SrHfMoO6 (F-43m)

This crystal was built from BaHfMoO6 (F-43m; itself a randomly generated crystal) by replacing Ba by Sr.

VASP relaxed the cell in PBE, with PBE PAW potentials (O, Sr_sv, Mo_sv, Hf_pv), a 520 eV cutoff, Gaussian smearing of 0.02 eV. That geometry also served for G0W0@PBE (VASP). A copy was also relaxed with the machine-learned potential PET-MAD-S 1.6.

Computing times, on virtual CPUs of a shared server
Method | k-points | One run
PBE (VASP) | 5×5×5 | not given
r2SCAN (GPAW) | 5×5×5 | 5.9 min on 2 CPUs
PBE0@PBE (GPAW) | 3×3×3 | 2 min on 2 CPUs
G0W0@PBE (VASP) | 2×2×2 | not given
PET-MAD-S 1.6 | n/a | under 1 s on 1 CPU
One run is the wall time to compute the 9-atom cell from scratch, at fixed geometry with those k-points, plus any analysis of its bands, orbitals and charges, which differs between methods.

The G0W0@PBE gap is rough, as its k-mesh is coarse. A static permittivity above about 25 can be sensitive to the pseudopotential for Hf. Programs then differ by 10 to 40%, and two that agree can share an error.

The crystal is cubic (F-43m). Its primitive cell in POSCAR format:
SrHfMoO6
1.0
0 3.9937 3.9937
3.9937 0 3.9937
3.9937 3.9937 0
O Mo Sr Hf
6 1 1 1
Direct
0.7593 0.2407 0.2407
0.7593 0.2407 0.7593
0.2407 0.2407 0.7593
0.2407 0.7593 0.2407
0.7593 0.7593 0.2407
0.2407 0.7593 0.7593
0 0 0
0.75 0.75 0.75
0.5 0.5 0.5

Property | Method and value
Band gap (eV) | PBE gives 1.38, G0W0@PBE gives 2.25
Formation energy (eV/atom) | PBE gives −2.749
Volume per atom (Å³) | PBE gives 14.16, PET-MAD-S 1.6 gives 13.88
Mean static permittivity | PBE gives 532.0

In PBE the gap is direct; the valence edge is mainly O p; the conduction edge is mainly Mo d and Hf d. The hybrid PBE0@PBE in the program GPAW disagrees on the band gap, giving 3.78 eV.

At 0 K, PBE finds it unstable, with imaginary vibration at the zone centre (down to 76i cm⁻¹).